Relaxed structures: P63/mmc Nb2AlC(0001) on Fm-3m Au(110)

14 cells of Nb2AlC(0001) on 10 of Au(110), with [5-4-10] along [001]; the film is strained by +2.4% and +0.4% in the plane and −1.2% along its normal. The learned potential PET-MAD placed the film on the substrate, for up to three pairs of terminations. DFT then relaxed up to 6 Å on each side of the interface, with the rest of the substrate held and the rest of the film rigid, and the same atoms of each slab alone.

The interface (28 Al, 80 Au, 28 C and 56 Nb atoms), relaxed in r2SCAN+rVV10:
192
Lattice="0 8.2232 0 -14.5368 0 0 0 0 38.4" pbc="T T F"
Au -13.077 2.052 7.243
Au -10.17 2.052 7.243
Au -7.262 2.052 7.243
Au -4.355 2.052 7.243
Au -1.448 2.052 7.243
Au -13.077 6.164 7.243
Au -10.17 6.164 7.243
Au -7.262 6.164 7.243
Au -4.355 6.164 7.243
Au -1.448 6.164 7.243
Au -14.532 4.108 8.502
Au -11.625 4.108 8.502
Au -8.718 4.108 8.502
Au -5.81 4.108 8.502
Au -2.903 4.108 8.502
Au -14.532 8.22 8.502
Au -11.625 8.22 8.502
Au -8.718 8.22 8.502
Au -5.81 8.22 8.502
Au -2.903 8.22 8.502
Au -13.079 2.054 10.086
Au -10.172 2.054 10.086
Au -7.264 2.054 10.086
Au -4.357 2.054 10.086
Au -1.45 2.054 10.086
Au -13.079 6.166 10.086
Au -10.172 6.166 10.086
Au -7.264 6.166 10.086
Au -4.357 6.166 10.086
Au -1.45 6.166 10.086
Au -14.535 0.001 11.5
Au -11.628 0.001 11.5
Au -8.721 0.001 11.5
Au -5.813 0.001 11.5
Au -2.906 0.001 11.5
Au -14.535 4.112 11.5
Au -11.628 4.112 11.5
Au -8.721 4.112 11.5
Au -5.813 4.112 11.5
Au -2.906 4.112 11.5
Au -4.399 6.229 12.818
Au -1.548 6.214 12.833
Au -7.15 2.068 12.904
Au -13.182 6.157 12.899
Au -10.236 6.198 12.921
Au -13.049 2.012 12.969
Au -10.107 2.049 12.987
Au -1.362 1.994 12.958
Au -7.261 6.225 12.974
Au -4.283 1.998 13.051
Au -8.626 4.14 14.339
Au -5.468 4.23 14.434
Au -8.491 0.138 14.486
Au -11.642 3.953 14.457
Au -11.514 0.239 14.586
Au -5.467 -0.001 14.719
Au -14.479 0.185 14.732
Au -2.659 3.597 14.749
Au -2.724 0.761 15.151
Au -14.309 3.045 15.216
Au -0.851 5.712 15.305
Au -3.528 6.237 15.316
Au -6.936 2.225 15.632
Au -12.756 6.192 15.559
Au -9.914 6.265 15.643
Au -7.142 6.154 15.797
Au -9.969 2.23 15.964
Au -5.725 3.981 17.317
Au -7.443 0.32 17.45
Au -4.384 1.365 17.369
Au -1.153 1.875 17.387
Au -12.496 2.374 17.353
Au -8.528 4.162 17.367
Au -2.937 4.277 17.427
Au -2.045 7.277 17.442
Au -10.484 0 17.477
Au -11.353 4.992 17.545
Au -5.083 6.77 17.491
Au -13.64 7.895 17.458
Au -14.437 4.672 17.56
Nb -5.632 0.142 19.636
Nb -2.511 0.713 19.618
Nb -13.928 1.31 19.638
Nb -10.796 1.903 19.585
Nb -7.677 2.491 19.551
Nb -4.527 3.061 19.63
Nb -6.704 5.411 19.574
Nb -3.518 5.983 19.633
Nb -0.408 6.571 19.632
Nb -11.85 7.14 19.618
Nb -8.747 7.734 19.645
Nb -1.432 3.628 19.663
Nb -12.856 4.186 19.703
Nb -9.743 4.819 19.71
C -0.771 0.127 20.802
C -12.163 0.717 20.77
C -9.05 1.301 20.762
C -5.966 1.916 20.785
C -2.833 2.47 20.839
C -8.007 4.223 20.84
C -4.94 4.84 20.775
C -1.789 5.408 20.822
C -13.218 5.978 20.828
C -10.122 6.574 20.846
C -7.001 7.166 20.811
C -3.886 7.759 20.804
C -14.262 3.044 20.87
C -11.11 3.633 20.861
Nb -10.455 0.136 22.026
Nb -7.336 0.723 22.027
Nb -4.231 1.302 22.039
Nb -9.392 3.041 22.048
Nb -6.289 3.656 22.022
Nb -3.188 4.246 22.047
Nb -5.264 6.587 22.024
Nb -2.149 7.179 22.037
Nb -13.567 7.763 22.033
Nb -1.112 1.875 22.055
Nb -12.516 2.452 22.061
Nb -0.069 4.827 22.059
Nb -11.495 5.413 22.073
Nb -8.363 6.008 22.065
Al -5.615 0.141 24.276
Al -2.499 0.728 24.276
Al -13.921 1.315 24.276
Al -10.806 1.903 24.276
Al -7.691 2.49 24.276
Al -4.576 3.078 24.276
Al -1.461 3.665 24.276
Al -12.883 4.252 24.276
Al -9.768 4.84 24.276
Al -6.653 5.427 24.276
Al -3.538 6.014 24.276
Al -0.423 6.602 24.276
Al -11.845 7.189 24.276
Al -8.729 7.777 24.276
Nb -10.457 0.133 26.485
Nb -7.341 0.72 26.485
Nb -4.226 1.307 26.485
Nb -1.111 1.895 26.485
Nb -12.533 2.482 26.485
Nb -9.418 3.07 26.485
Nb -6.303 3.657 26.485
Nb -3.188 4.244 26.485
Nb -0.073 4.832 26.485
Nb -11.495 5.419 26.485
Nb -8.38 6.006 26.485
Nb -5.265 6.594 26.485
Nb -2.15 7.181 26.485
Nb -13.572 7.768 26.485
C -0.764 0.13 27.715
C -12.186 0.717 27.715
C -9.071 1.305 27.715
C -5.956 1.892 27.715
C -2.841 2.479 27.715
C -14.262 3.067 27.715
C -11.147 3.654 27.715
C -8.032 4.242 27.715
C -4.917 4.829 27.715
C -1.802 5.416 27.715
C -13.224 6.004 27.715
C -10.109 6.591 27.715
C -6.994 7.178 27.715
C -3.879 7.766 27.715
Nb -5.608 0.124 28.936
Nb -2.493 0.712 28.936
Nb -13.915 1.299 28.936
Nb -10.8 1.886 28.936
Nb -7.685 2.474 28.936
Nb -4.57 3.061 28.936
Nb -1.455 3.649 28.936
Nb -12.876 4.236 28.936
Nb -9.761 4.823 28.936
Nb -6.646 5.411 28.936
Nb -3.531 5.998 28.936
Nb -0.416 6.585 28.936
Nb -11.838 7.173 28.936
Nb -8.723 7.76 28.936
Al -10.439 0.118 31.126
Al -7.324 0.705 31.126
Al -4.209 1.292 31.126
Al -1.094 1.88 31.126
Al -12.516 2.467 31.126
Al -9.401 3.055 31.126
Al -6.286 3.642 31.126
Al -3.171 4.229 31.126
Al -0.056 4.817 31.126
Al -11.478 5.404 31.126
Al -8.363 5.991 31.126
Al -5.248 6.579 31.126
Al -2.133 7.166 31.126
Al -13.554 7.754 31.126

The strained slab of P63/mmc Nb2AlC(0001) alone (28 Al, 28 C and 56 Nb atoms), relaxed in r2SCAN+rVV10:
112
Lattice="0 8.2232 0 -14.5368 0 0 0 0 25.6" pbc="T T F"
Nb -5.591 0.15 7.048
Nb -2.476 0.737 7.048
Nb -13.898 1.325 7.048
Nb -10.783 1.912 7.048
Nb -7.668 2.499 7.048
Nb -4.553 3.087 7.048
Nb -1.438 3.674 7.048
Nb -12.86 4.261 7.048
Nb -9.745 4.849 7.048
Nb -6.63 5.436 7.048
Nb -3.515 6.024 7.048
Nb -0.4 6.611 7.048
Nb -11.821 7.198 7.048
Nb -8.706 7.786 7.048
C -0.744 0.153 8.19
C -12.166 0.74 8.19
C -9.051 1.328 8.19
C -5.936 1.915 8.19
C -2.821 2.502 8.19
C -14.242 3.09 8.19
C -11.127 3.677 8.19
C -8.012 4.264 8.19
C -4.897 4.852 8.19
C -1.782 5.439 8.19
C -13.204 6.027 8.19
C -10.089 6.614 8.19
C -6.974 7.201 8.19
C -3.859 7.789 8.19
Nb -10.431 0.154 9.437
Nb -7.316 0.741 9.437
Nb -4.201 1.329 9.437
Nb -1.086 1.916 9.437
Nb -12.508 2.504 9.437
Nb -9.393 3.091 9.437
Nb -6.278 3.678 9.437
Nb -3.162 4.266 9.437
Nb -0.047 4.853 9.437
Nb -11.469 5.441 9.437
Nb -8.354 6.028 9.437
Nb -5.239 6.615 9.437
Nb -2.124 7.203 9.437
Nb -13.546 7.79 9.437
Al -5.599 0.17 11.672
Al -2.484 0.758 11.672
Al -13.905 1.345 11.672
Al -10.79 1.932 11.672
Al -7.675 2.52 11.672
Al -4.56 3.107 11.672
Al -1.445 3.695 11.672
Al -12.867 4.282 11.672
Al -9.752 4.869 11.672
Al -6.637 5.457 11.672
Al -3.522 6.044 11.672
Al -0.407 6.631 11.672
Al -11.829 7.219 11.672
Al -8.714 7.806 11.672
Nb -10.441 0.162 13.881
Nb -7.326 0.75 13.881
Nb -4.211 1.337 13.881
Nb -1.096 1.924 13.881
Nb -12.517 2.512 13.881
Nb -9.402 3.099 13.881
Nb -6.287 3.687 13.881
Nb -3.172 4.274 13.881
Nb -0.057 4.861 13.881
Nb -11.479 5.449 13.881
Nb -8.364 6.036 13.881
Nb -5.249 6.623 13.881
Nb -2.134 7.211 13.881
Nb -13.556 7.798 13.881
C -0.748 0.16 15.112
C -12.17 0.747 15.112
C -9.055 1.334 15.112
C -5.94 1.922 15.112
C -2.825 2.509 15.112
C -14.247 3.096 15.112
C -11.132 3.684 15.112
C -8.017 4.271 15.112
C -4.901 4.859 15.112
C -1.786 5.446 15.112
C -13.208 6.033 15.112
C -10.093 6.621 15.112
C -6.978 7.208 15.112
C -3.863 7.795 15.112
Nb -5.592 0.154 16.332
Nb -2.477 0.741 16.332
Nb -13.899 1.329 16.332
Nb -10.784 1.916 16.332
Nb -7.669 2.503 16.332
Nb -4.554 3.091 16.332
Nb -1.439 3.678 16.332
Nb -12.861 4.266 16.332
Nb -9.746 4.853 16.332
Nb -6.63 5.44 16.332
Nb -3.515 6.028 16.332
Nb -0.401 6.615 16.332
Nb -11.822 7.202 16.332
Nb -8.707 7.79 16.332
Al -10.424 0.147 18.523
Al -7.309 0.735 18.523
Al -4.194 1.322 18.523
Al -1.079 1.909 18.523
Al -12.5 2.497 18.523
Al -9.385 3.084 18.523
Al -6.27 3.672 18.523
Al -3.155 4.259 18.523
Al -0.04 4.846 18.523
Al -11.462 5.434 18.523
Al -8.347 6.021 18.523
Al -5.232 6.609 18.523
Al -2.117 7.196 18.523
Al -13.539 7.783 18.523

The interface (28 Al, 80 Au, 28 C and 56 Nb atoms), relaxed in r2SCAN+rVV10:
192
Lattice="0 8.2232 0 -14.5368 0 0 0 0 38.4" pbc="T T F"
Au -13.077 2.052 7.51
Au -10.17 2.052 7.51
Au -7.262 2.052 7.51
Au -4.355 2.052 7.51
Au -1.448 2.052 7.51
Au -13.077 6.164 7.51
Au -10.17 6.164 7.51
Au -7.262 6.164 7.51
Au -4.355 6.164 7.51
Au -1.448 6.164 7.51
Au -14.532 4.108 8.769
Au -11.625 4.108 8.769
Au -8.718 4.108 8.769
Au -5.81 4.108 8.769
Au -2.903 4.108 8.769
Au -14.532 8.22 8.769
Au -11.625 8.22 8.769
Au -8.718 8.22 8.769
Au -5.81 8.22 8.769
Au -2.903 8.22 8.769
Au -13.079 2.054 10.353
Au -10.172 2.054 10.353
Au -7.264 2.054 10.353
Au -4.357 2.054 10.353
Au -1.45 2.054 10.353
Au -13.079 6.166 10.353
Au -10.172 6.166 10.353
Au -7.264 6.166 10.353
Au -4.357 6.166 10.353
Au -1.45 6.166 10.353
Au -14.535 0.001 11.767
Au -11.628 0.001 11.767
Au -8.721 0.001 11.767
Au -5.813 0.001 11.767
Au -2.906 0.001 11.767
Au -14.535 4.112 11.767
Au -11.628 4.112 11.767
Au -8.721 4.112 11.767
Au -5.813 4.112 11.767
Au -2.906 4.112 11.767
Au -7.242 2.049 13.146
Au -10.198 2.025 13.207
Au -13.092 6.193 13.239
Au -7.273 6.207 13.218
Au -4.291 6.221 13.181
Au -1.438 6.199 13.154
Au -13.098 1.995 13.265
Au -4.318 1.994 13.295
Au -1.466 1.977 13.272
Au -10.22 6.203 13.254
Au -11.638 4.026 14.633
Au -8.724 4.141 14.608
Au -5.732 4.162 14.552
Au -8.749 0.028 14.655
Au -2.86 3.954 14.659
Au 0 3.977 14.658
Au -5.663 8.209 14.713
Au -11.711 0.027 14.816
Au -0.082 0.041 14.761
Au -2.895 0.564 15.327
Au -7.034 2.072 15.863
Au -1.435 6.116 15.867
Au -4.283 6.16 15.953
Au -10.065 2.043 16.083
Au -13.036 6.004 16.091
Au -7.387 6.32 16.063
Au -10.232 6.192 16.174
Au -13.349 1.987 16.334
Au -4.726 1.327 17.434
Au -6.024 4.075 17.386
Au -1.496 1.778 17.463
Au -11.686 3.881 17.515
Au -3.252 4.016 17.46
Au -8.79 4.143 17.493
Au -0.263 4.372 17.62
Au -14.096 7.877 17.745
Au -11.102 0.117 17.76
Au -8.095 0.515 17.763
Au -2.663 7.36 17.95
Au -5.796 6.748 18.26
Al -11.399 2.038 19.448
Al -7.404 5.206 19.445
Al -0.797 6.391 19.417
Al -6.141 0.58 19.51
Al -3.049 0.984 19.531
Al -14.429 1.419 19.526
Al -8.374 2.51 19.453
Al -4.983 3.124 19.483
Al -1.83 3.558 19.525
Al -13.222 4.162 19.546
Al -10.303 4.748 19.51
Al -3.853 5.739 19.457
Al -12.388 7.049 19.494
Al -9.364 7.544 19.505
Nb -5.761 6.579 21.573
Nb -2.62 7.165 21.632
Nb -10.977 0.115 21.705
Nb -7.875 0.7 21.689
Nb -4.717 1.315 21.723
Nb -1.599 1.874 21.73
Nb -13.036 2.446 21.708
Nb -9.938 3.029 21.708
Nb -6.807 3.604 21.67
Nb -3.663 4.208 21.702
Nb -0.554 4.798 21.716
Nb -11.995 5.396 21.706
Nb -8.9 5.966 21.682
Nb -14.073 7.736 21.697
C -1.271 0.092 22.92
C -12.7 0.681 22.936
C -9.586 1.27 22.931
C -6.472 1.859 22.921
C -11.656 3.624 22.943
C -8.534 4.203 22.914
C -5.422 4.818 22.863
C -2.296 5.404 22.906
C -13.722 5.978 22.934
C -10.615 6.569 22.927
C -7.485 7.144 22.868
C -4.382 7.725 22.858
C -3.334 2.458 22.954
C -0.221 3.039 22.953
Nb -6.118 0.084 24.116
Nb -3.01 0.671 24.141
Nb -8.194 2.445 24.148
Nb -5.089 3.051 24.144
Nb -7.144 5.394 24.114
Nb -4.046 5.984 24.11
Nb -0.93 6.563 24.148
Nb -9.224 7.728 24.14
Nb -14.425 1.267 24.158
Nb -11.309 1.857 24.16
Nb -1.964 3.633 24.164
Nb -13.381 4.213 24.166
Nb -10.263 4.801 24.158
Nb -12.347 7.146 24.158
Al -10.95 0.082 26.359
Al -7.835 0.67 26.359
Al -4.72 1.257 26.359
Al -1.605 1.844 26.359
Al -13.026 2.432 26.359
Al -9.911 3.019 26.359
Al -6.796 3.607 26.359
Al -3.681 4.194 26.359
Al -0.566 4.781 26.359
Al -11.988 5.369 26.359
Al -8.873 5.956 26.359
Al -5.758 6.543 26.359
Al -2.643 7.131 26.359
Al -14.065 7.718 26.359
Nb -6.106 0.089 28.576
Nb -2.99 0.676 28.576
Nb -14.412 1.264 28.576
Nb -11.297 1.851 28.576
Nb -8.182 2.439 28.576
Nb -5.067 3.026 28.576
Nb -1.952 3.613 28.576
Nb -13.374 4.201 28.576
Nb -10.259 4.788 28.576
Nb -7.144 5.375 28.576
Nb -4.029 5.963 28.576
Nb -0.914 6.55 28.576
Nb -12.336 7.138 28.576
Nb -9.22 7.725 28.576
C -1.264 0.093 29.791
C -12.686 0.68 29.791
C -9.571 1.268 29.791
C -6.456 1.855 29.791
C -3.341 2.442 29.791
C -0.226 3.03 29.791
C -11.647 3.617 29.791
C -8.532 4.204 29.791
C -5.417 4.792 29.791
C -2.302 5.379 29.791
C -13.724 5.966 29.791
C -10.609 6.554 29.791
C -7.494 7.141 29.791
C -4.379 7.729 29.791
Nb -10.958 0.097 30.952
Nb -7.843 0.684 30.952
Nb -4.728 1.272 30.952
Nb -1.613 1.859 30.952
Nb -13.035 2.446 30.952
Nb -9.92 3.034 30.952
Nb -6.805 3.621 30.952
Nb -3.69 4.208 30.952
Nb -0.575 4.796 30.952
Nb -11.996 5.383 30.952
Nb -8.881 5.971 30.952
Nb -5.766 6.558 30.952
Nb -2.651 7.145 30.952
Nb -14.073 7.733 30.952

The strained slab of P63/mmc Nb2AlC(0001) alone (28 Al, 28 C and 56 Nb atoms), relaxed in r2SCAN+rVV10:
112
Lattice="0 8.2232 0 -14.5368 0 0 0 0 25.6" pbc="T T F"
Al -6.124 0.115 7.077
Al -3.008 0.703 7.076
Al -14.43 1.29 7.076
Al -11.315 1.877 7.076
Al -8.201 2.465 7.076
Al -5.085 3.052 7.076
Al -1.97 3.639 7.077
Al -13.392 4.226 7.076
Al -10.277 4.814 7.077
Al -7.162 5.401 7.076
Al -4.048 5.987 7.077
Al -0.931 6.576 7.076
Al -12.353 7.163 7.077
Al -9.239 7.751 7.076
Nb -10.954 0.101 9.261
Nb -7.839 0.689 9.261
Nb -4.724 1.276 9.261
Nb -1.609 1.863 9.261
Nb -13.031 2.451 9.261
Nb -9.916 3.038 9.261
Nb -6.801 3.625 9.261
Nb -3.686 4.213 9.262
Nb -0.571 4.8 9.261
Nb -11.993 5.388 9.261
Nb -8.877 5.975 9.261
Nb -5.763 6.562 9.261
Nb -2.648 7.15 9.261
Nb -14.069 7.737 9.261
C -1.267 0.097 10.496
C -12.689 0.685 10.497
C -9.574 1.272 10.497
C -6.459 1.859 10.496
C -3.344 2.447 10.497
C -0.229 3.034 10.497
C -11.651 3.622 10.497
C -8.536 4.209 10.497
C -5.421 4.796 10.497
C -2.306 5.384 10.496
C -13.728 5.971 10.497
C -10.613 6.559 10.497
C -7.498 7.146 10.497
C -4.383 7.733 10.496
Nb -6.119 0.096 11.726
Nb -3.004 0.683 11.726
Nb -14.426 1.27 11.726
Nb -11.311 1.858 11.726
Nb -8.196 2.445 11.726
Nb -5.081 3.033 11.726
Nb -1.966 3.62 11.726
Nb -13.388 4.207 11.726
Nb -10.273 4.795 11.726
Nb -7.158 5.382 11.726
Nb -4.043 5.97 11.726
Nb -0.928 6.557 11.726
Nb -12.349 7.144 11.726
Nb -9.234 7.732 11.726
Al -10.955 0.085 13.931
Al -7.84 0.672 13.931
Al -4.725 1.26 13.931
Al -1.61 1.847 13.931
Al -13.032 2.434 13.931
Al -9.917 3.022 13.931
Al -6.802 3.609 13.931
Al -3.687 4.197 13.931
Al -0.572 4.784 13.931
Al -11.994 5.371 13.931
Al -8.879 5.959 13.931
Al -5.764 6.546 13.931
Al -2.649 7.133 13.931
Al -14.07 7.721 13.931
Nb -6.111 0.092 16.148
Nb -2.996 0.679 16.148
Nb -14.418 1.267 16.148
Nb -11.303 1.854 16.148
Nb -8.188 2.441 16.148
Nb -5.073 3.029 16.148
Nb -1.958 3.616 16.148
Nb -13.38 4.204 16.148
Nb -10.264 4.791 16.148
Nb -7.15 5.378 16.148
Nb -4.035 5.966 16.148
Nb -0.919 6.553 16.148
Nb -12.341 7.14 16.148
Nb -9.226 7.728 16.148
C -1.27 0.095 17.363
C -12.691 0.683 17.363
C -9.576 1.27 17.363
C -6.461 1.858 17.363
C -3.346 2.445 17.363
C -0.231 3.032 17.363
C -11.653 3.62 17.363
C -8.538 4.207 17.363
C -5.423 4.795 17.363
C -2.308 5.382 17.363
C -13.73 5.969 17.363
C -10.615 6.557 17.363
C -7.5 7.144 17.363
C -4.385 7.731 17.363
Nb -10.964 0.1 18.524
Nb -7.849 0.687 18.524
Nb -4.734 1.274 18.524
Nb -1.619 1.862 18.524
Nb -13.04 2.449 18.524
Nb -9.925 3.036 18.524
Nb -6.81 3.624 18.524
Nb -3.695 4.211 18.524
Nb -0.58 4.798 18.524
Nb -12.002 5.386 18.524
Nb -8.887 5.973 18.524
Nb -5.772 6.561 18.524
Nb -2.657 7.148 18.524
Nb -14.079 7.735 18.524
